Relaxed structures from a DFT study of the aqueous cleavage of the Ge-Si bond of Ge(OSiH3)3-SiH3 (a cluster model of SiGe under its native oxide) by OH⁻; 3 further explicit waters

They can include metastable forms and fragments. Learned potentials proposed many of the starting structures.

The reactants' complex (1 Ge, 19 H, 7 O and 4 Si atoms, charge -1, singlet), relaxed in B3LYP-D4 in a continuum of water:
31
pbc="F F F"
Si 1.478 2.285 -1.124
O 0.863 1.037 -0.215
Ge -0.772 0.273 -0.263
O -1.461 1.012 -1.738
Si -2.713 1.972 -2.21
O -0.448 -1.416 -0.754
Si 0.125 -2.068 -2.166
Si -2.068 0.479 1.737
O 1.309 0.932 2.708
O 1.666 -1.673 2.697
O -0.236 -3.111 1.597
O 2.799 -1.157 0.369
H 1.665 1.865 -2.533
H 2.787 2.634 -0.526
H 0.572 3.458 -1.078
H -3.58 1.222 -3.15
H -2.172 3.173 -2.889
H -3.51 2.388 -1.027
H 1.154 -1.184 -2.765
H -0.986 -2.245 -3.133
H 0.712 -3.386 -1.837
H -1.56 -0.491 2.726
H -1.931 1.882 2.182
H -3.459 0.174 1.332
H 1.286 1.106 1.752
H 2.255 -2.059 3.36
H 1.459 -0.067 2.764
H -0.377 -2.606 0.776
H 0.502 -2.602 2.065
H 2.226 -0.431 0.071
H 2.414 -1.396 1.272

The products' complex (1 Ge, 19 H, 7 O and 4 Si atoms, charge -1, singlet), relaxed in B3LYP-D4 in a continuum of water:
31
pbc="F F F"
Si 2.619 -2.437 0.328
O 1.177 -1.692 0.525
Ge 0.374 -0.352 -0.541
O -0.422 1.007 -1.577
Si -1.853 1.149 -2.339
O 1.616 -0.643 -1.828
Si 1.849 0.155 -3.247
Si -2.778 2.003 1.671
O -1.185 -1.269 -0.545
O 0.793 0.877 0.736
O 0.165 0.634 3.378
O -0.249 -2.108 2.848
H 3.751 -1.48 0.211
H 2.853 -3.27 1.538
H 2.649 -3.341 -0.852
H -1.831 2.402 -3.142
H -2.131 0.02 -3.267
H -2.998 1.244 -1.391
H 2.154 1.595 -3.05
H 3.027 -0.483 -3.889
H 0.697 0.029 -4.175
H -2.592 0.541 1.535
H -2.772 2.375 3.108
H -1.684 2.72 0.974
H 0.98 0.784 3.879
H 0.448 1.736 0.448
H 0.251 -2.049 2.001
H 0.426 0.735 2.428
H -1.075 -2.088 -0.037
H -4.08 2.398 1.079
H -0.18 -1.192 3.191

An intermediate (1 Ge, 19 H, 7 O and 4 Si atoms, charge -1, singlet), relaxed in B3LYP-D4 in a continuum of water:
31
pbc="F F F"
Si 1.95 1.743 1.874
O 0.535 1.442 1.111
Ge 0.123 0.103 -0.245
O 1.24 0.87 -1.464
Si 1.402 2.436 -1.918
O -0.199 -1.393 -1.498
Si 0.07 -1.429 -3.104
Si -2.203 0.641 -0.351
O 1.011 -1.115 0.801
O -0.9 -2.002 2.529
O -1.541 -3.302 -0.03
O -1.382 0.759 3.059
H 3.132 1.342 1.067
H 2.03 1.03 3.179
H 2.063 3.201 2.155
H 2.32 3.185 -1.021
H 1.964 2.46 -3.291
H 0.086 3.13 -1.919
H -0.617 -2.623 -3.673
H -0.468 -0.23 -3.805
H 1.513 -1.544 -3.453
H -2.994 -0.438 0.288
H -2.56 0.711 -1.791
H -2.52 1.94 0.289
H 1.109 -1.927 0.278
H -0.107 -1.71 2.013
H -0.555 -2.553 3.247
H -1.42 -2.952 0.873
H -1.065 -2.652 -0.602
H -1.291 -0.215 2.994
H -0.727 1.092 2.406

An intermediate (1 Ge, 19 H, 7 O and 4 Si atoms, charge -1, singlet), relaxed in B3LYP-D4 in a continuum of water:
31
pbc="F F F"
Si 2.409 1.517 -2.25
O 1.388 0.375 -1.602
Ge 0.189 0.432 -0.308
O 0.909 -0.408 1.075
Si 0.638 -0.423 2.716
O 0.002 2.125 0.139
Si -1.198 3.234 0.403
Si -3.223 0.081 1.641
O 2.732 -2.469 0.136
O -1.286 -0.332 -0.881
O 1.604 -2.37 -2.445
O -1.013 -2.963 -1.706
H 3.265 2.1 -1.189
H 3.238 0.807 -3.248
H 1.626 2.593 -2.902
H -0.417 -1.404 3.052
H 0.246 0.925 3.184
H 1.919 -0.831 3.339
H -1.699 3.133 1.793
H -2.317 3.036 -0.546
H -0.588 4.568 0.19
H -3.97 -1.143 2.153
H -2.69 0.582 2.973
H -4.408 1.027 1.509
H 0.69 -2.67 -2.231
H -1.983 -0.244 -0.106
H 2.407 -2.546 -0.788
H 2.173 -1.76 0.506
H 1.557 -1.402 -2.32
H -1.03 -3.522 -0.915
H -1.17 -2.048 -1.371
